Relaxed point defects in OsCa15O16 (Im-3m)

Each is one defect in a periodic cell, named by the atoms that it adds and removes. Nearby atoms may have rearranged, and its site needn't be the most stable one. Unless it was free, the lattice is the bulk crystal's, which may come from another functional.

Os in place of one O atom (Ca30O31Os3, charge -2), loosely relaxed in r2SCAN:
64
Lattice="0 0 -9.4978 0 9.4978 0 9.4978 0 0" pbc="T T T"
Ca 7.08 2.359 -9.493
O 7.09 4.738 -9.491
O 9.476 6.824 -9.475
O 4.823 7.035 -9.487
Ca 7.21 7.175 -9.475
O 6.987 0.056 -9.442
Ca 2.439 6.845 -9.43
Os 9.324 0.451 -9.048
Ca 0.022 7.117 -7.209
Ca 7.08 0.005 -7.139
O 2.385 2.391 -7.107
Ca 4.737 2.387 -7.113
O 7.075 2.416 -7.082
Ca 9.476 2.391 -7.106
O 0.004 4.734 -7.091
Ca 2.405 4.707 -7.083
O 4.753 4.737 -7.05
Ca 7.101 4.759 -7.094
O 2.407 7.029 -7.07
Ca 4.761 7.087 -7.099
O 7.119 7.115 -7.099
Ca 2.338 9.483 -7.149
O 4.729 9.488 -7.111
O 9.369 9.438 -7.039
O 2.411 9.492 -4.867
O 7.09 0.007 -4.76
O 0.004 2.407 -4.764
Ca 2.404 2.417 -4.792
O 4.753 2.449 -4.762
O 2.463 4.743 -4.756
Os 4.764 4.748 -4.751
O 0.025 7.092 -4.764
Ca 2.411 7.072 -4.761
Ca 4.786 9.489 -4.783
Ca 9.469 9.477 -4.828
Ca 7.101 2.405 -4.739
Ca 0.004 4.765 -4.732
O 7.059 4.761 -4.736
O 4.775 7.043 -4.742
Ca 7.137 7.113 -4.729
O 9.476 0.024 -2.676
Ca 2.44 0.069 -2.654
O 4.824 0.012 -2.463
O 2.406 2.429 -2.47
O 4.775 4.757 -2.456
Ca 0.022 2.289 -2.38
Ca 4.76 2.4 -2.412
O 7.119 2.399 -2.382
O 0.025 4.734 -2.405
Ca 2.411 4.738 -2.428
Ca 7.136 4.768 -2.385
O 2.442 7.105 -2.394
Ca 4.778 7.119 -2.38
O 7.155 7.141 -2.357
Ca 7.21 0.022 -2.322
Ca 0.077 7.244 -2.255
Os 1.742 9.155 -0.342
O 9.369 2.459 -0.06
Ca 2.338 2.35 -0.017
O 4.73 2.388 -0.011
O 2.411 4.633 -0.007
Ca 4.786 4.716 -0.01
Ca 9.468 4.671 -0.021
Ca 4.724 9.466 -0.033

Os in place of one O atom (Ca30O31Os3, charge -4), loosely relaxed in r2SCAN:
64
Lattice="0 0 -9.4978 0 9.4978 0 9.4978 0 0" pbc="T T T"
Ca 7.231 2.306 -9.46
O 4.812 2.423 -9.494
O 7.11 4.738 -9.482
O 4.809 7.059 -9.493
Ca 7.227 7.17 -9.46
Os 8.95 9.49 -8.87
Ca 9.484 2.308 -7.249
Ca 9.483 7.172 -7.249
O 2.401 2.422 -7.099
Ca 4.746 2.398 -7.119
O 0.001 4.74 -7.099
Ca 2.387 4.741 -7.124
O 4.749 4.739 -7.053
Ca 7.114 4.741 -7.093
O 2.402 7.06 -7.1
Ca 4.746 7.081 -7.118
Ca 2.334 9.489 -7.135
O 4.707 9.489 -7.107
Ca 7.04 9.488 -7.063
O 7.058 2.427 -7.045
O 7.058 7.053 -7.044
O 9.449 9.489 -6.915
O 0.013 2.397 -4.769
Ca 2.398 2.404 -4.788
O 4.769 2.439 -4.756
Ca 0.02 4.74 -4.757
O 2.477 4.739 -4.794
Os 4.773 4.739 -4.759
O 4.771 7.038 -4.755
O 0.015 7.082 -4.769
Ca 2.398 7.076 -4.788
O 2.42 9.488 -4.811
Ca 4.757 9.487 -4.768
Ca 9.491 9.488 -4.767
Ca 7.134 2.396 -4.733
O 7.07 4.74 -4.725
Ca 7.135 7.083 -4.732
O 7.077 9.489 -4.732
O 9.395 9.488 -2.624
O 2.453 2.459 -2.514
O 0.031 4.739 -2.454
O 4.804 4.74 -2.466
O 2.454 7.019 -2.515
Ca 2.432 9.487 -2.519
O 4.814 9.489 -2.465
Ca 4.77 2.385 -2.388
O 7.138 2.375 -2.379
Ca 2.419 4.739 -2.441
Ca 7.173 4.739 -2.366
Ca 4.77 7.094 -2.388
O 7.138 7.103 -2.379
Ca 7.157 9.489 -2.373
Ca 0.086 2.249 -2.278
Ca 0.086 7.23 -2.277
Os 1.633 9.486 -0.313
O 0.017 2.655 -0.072
O 0.013 6.829 -0.074
O 6.959 9.486 -0.068
Ca 2.371 2.459 -0.021
Ca 0.007 4.742 -0.026
O 2.48 4.739 -0.029
Ca 4.81 4.74 -0.015
Ca 2.369 7.018 -0.021
Ca 4.681 9.488 -0.034

Os in place of one O atom (Ca30O31Os3, charge +1, atomic moments summing to 1 μB), loosely relaxed in r2SCAN:
64
Lattice="0 0 -9.4978 0 9.4978 0 9.4978 0 0" pbc="T T T"
O 7.155 0.006 -9.492
Os 9.48 0.031 -9.468
Ca 4.791 4.68 -9.492
O 7.118 4.72 -9.492
Ca 9.458 4.711 -9.489
O 4.759 7.054 -9.456
Ca 7.118 7.118 -9.472
O 9.417 7.106 -9.427
Ca 2.481 6.683 -9.212
O 9.445 0.001 -7.318
O 2.366 2.347 -7.152
Ca 2.374 9.451 -7.188
Ca 4.746 2.382 -7.118
O 7.121 2.37 -7.128
Ca 9.494 2.355 -7.143
O 0.005 4.73 -7.113
Ca 7.091 4.742 -7.08
O 7.123 7.115 -7.087
Ca 9.491 7.12 -7.122
O 4.764 9.484 -7.137
Ca 7.109 9.487 -7.143
Ca 2.404 4.665 -7.021
O 4.74 4.73 -7.045
O 2.376 7.026 -7
Ca 4.769 7.07 -7.039
O 2.346 9.494 -4.947
Ca 4.791 0.007 -4.819
O 7.118 0.007 -4.778
Ca 9.457 0.009 -4.788
O 0.004 2.385 -4.768
Ca 7.09 2.419 -4.756
Ca 2.402 2.477 -4.833
O 4.738 2.454 -4.769
O 2.434 4.789 -4.71
Os 4.739 4.763 -4.736
O 7.038 4.759 -4.74
Ca 9.476 4.774 -4.724
O 0.011 7.143 -4.705
Ca 2.396 7.108 -4.734
O 4.738 7.06 -4.7
Ca 7.098 7.099 -4.717
Ca 2.48 0.287 -2.816
O 2.376 2.498 -2.472
O 4.758 0.043 -2.445
Ca 7.117 0.026 -2.38
O 9.416 0.071 -2.392
O 7.122 2.411 -2.383
Ca 9.491 2.376 -2.378
Ca 4.767 2.459 -2.429
O 0.011 4.793 -2.355
Ca 2.395 4.764 -2.391
O 4.737 4.799 -2.439
Ca 7.097 4.781 -2.4
Ca 4.754 7.142 -2.357
O 7.115 7.15 -2.348
Ca 9.491 7.222 -2.276
O 2.396 7.387 -2.112
Os 2.008 8.942 -0.556
O 9.445 2.181 0.001
Ca 2.373 2.312 -0.048
O 4.764 2.361 -0.015
Ca 7.109 2.355 -0.011
O 2.347 4.552 -0.005
Ca 4.827 9.495 -0.004

Os in place of one O atom (Ca30O31Os3, charge -1, atomic moments summing to 0.8 μB), loosely relaxed in r2SCAN:
64
Lattice="0 0 -9.4978 0 9.4978 0 9.4978 0 0" pbc="T T T"
O 7.088 4.733 -9.494
O 9.489 6.831 -9.476
O 4.797 7.049 -9.478
Ca 7.207 7.164 -9.476
O 7.024 0.054 -9.444
Ca 2.446 6.78 -9.365
Os 9.415 0.46 -9.039
Ca 0.017 7.099 -7.193
Ca 2.349 9.477 -7.163
Ca 0.006 2.421 -7.077
O 2.394 2.389 -7.109
Ca 4.746 2.384 -7.115
O 7.11 2.388 -7.11
O 0.009 4.732 -7.093
Ca 2.415 4.7 -7.06
Ca 7.102 4.751 -7.093
O 2.403 7.03 -7.05
Ca 4.763 7.077 -7.081
O 7.12 7.109 -7.1
O 9.371 9.431 -7.065
O 4.731 9.484 -7.124
Ca 7.07 9.482 -7.135
O 4.758 4.732 -7.048
O 2.406 0 -4.897
O 7.088 0.004 -4.764
O 0.009 2.405 -4.766
Ca 2.414 2.439 -4.799
O 4.757 2.45 -4.766
O 0.023 7.093 -4.758
Ca 4.788 9.491 -4.789
Ca 9.462 9.475 -4.832
Ca 7.101 2.405 -4.747
O 2.46 4.762 -4.737
Os 4.76 4.753 -4.746
O 7.053 4.757 -4.741
Ca 9.496 4.768 -4.73
O 4.764 7.046 -4.728
Ca 2.405 7.086 -4.747
Ca 7.126 7.105 -4.728
O 9.488 0.022 -2.668
Ca 2.445 0.134 -2.719
O 4.797 0.02 -2.45
O 2.402 2.449 -2.469
O 4.764 4.771 -2.452
Ca 0.017 2.305 -2.399
Ca 4.762 2.418 -2.422
O 7.12 2.398 -2.389
O 0.022 4.741 -2.405
Ca 2.404 4.752 -2.413
Ca 7.126 4.77 -2.392
Ca 4.769 7.126 -2.373
O 7.14 7.143 -2.355
Ca 7.206 0.021 -2.333
Ca 0.043 7.22 -2.278
O 2.412 7.201 -2.297
Os 1.707 9.089 -0.409
O 9.37 2.434 -0.067
Ca 2.349 2.337 -0.021
O 4.731 2.375 -0.015
Ca 7.069 2.363 -0.016
O 2.406 4.602 -0.001
Ca 4.788 4.709 -0.007
Ca 9.463 4.667 -0.023
Ca 4.73 9.467 -0.032

Os in place of one O atom (Ca30O31Os3, charge -3, atomic moments summing to 0.8 μB), loosely relaxed in r2SCAN:
64
Lattice="0 0 -9.4978 0 9.4978 0 9.4978 0 0" pbc="T T T"
Ca 7.207 2.349 -9.474
O 7.104 4.745 -9.485
Ca 7.24 7.159 -9.473
Os 8.944 0.023 -8.868
Ca 0.007 7.165 -7.252
Ca 9.488 2.336 -7.226
O 2.396 2.408 -7.102
Ca 4.742 2.404 -7.116
O 7.064 2.415 -7.059
O 0.001 4.743 -7.098
Ca 2.389 4.732 -7.114
O 4.751 4.74 -7.055
Ca 7.114 4.748 -7.093
O 2.412 7.053 -7.095
Ca 4.75 7.077 -7.114
O 7.073 7.077 -7.063
Ca 2.352 9.489 -7.122
O 4.724 9.491 -7.108
Ca 7.032 9.493 -7.047
O 9.448 0.005 -6.918
O 0.011 2.4 -4.771
Ca 2.395 2.41 -4.784
O 4.765 2.438 -4.757
Ca 0.018 4.746 -4.757
O 2.477 4.736 -4.784
Os 4.772 4.74 -4.759
O 4.775 7.04 -4.758
O 0.021 7.09 -4.773
Ca 2.402 7.065 -4.782
O 2.417 9.488 -4.807
Ca 4.756 9.487 -4.76
Ca 9.487 9.491 -4.765
Ca 7.129 2.408 -4.735
O 7.066 4.746 -4.732
Ca 7.141 7.083 -4.736
O 7.074 9.494 -4.745
O 9.408 0 -2.622
O 2.44 2.433 -2.493
O 0.034 4.739 -2.453
O 4.798 4.739 -2.465
O 2.47 7.04 -2.488
Ca 2.408 9.495 -2.544
O 4.796 9.486 -2.452
Ca 4.767 2.389 -2.394
O 7.131 2.381 -2.381
Ca 2.417 4.734 -2.442
Ca 7.169 4.746 -2.376
Ca 4.786 7.088 -2.398
O 7.147 7.112 -2.38
Ca 7.161 9.494 -2.393
Ca 0.063 2.272 -2.298
Ca 0.085 7.217 -2.288
Os 1.572 9.404 -0.259
O 6.984 0.018 -0.072
O 0.002 2.643 -0.069
O 0.034 6.815 -0.073
Ca 2.357 2.431 -0.027
O 4.796 2.41 -0.002
Ca 0.008 4.732 -0.028
O 2.475 4.714 -0.02
Ca 4.81 4.735 -0.015
Ca 2.401 6.97 -0.014
O 4.806 7.078 -0.004
Ca 4.708 9.495 -0.036
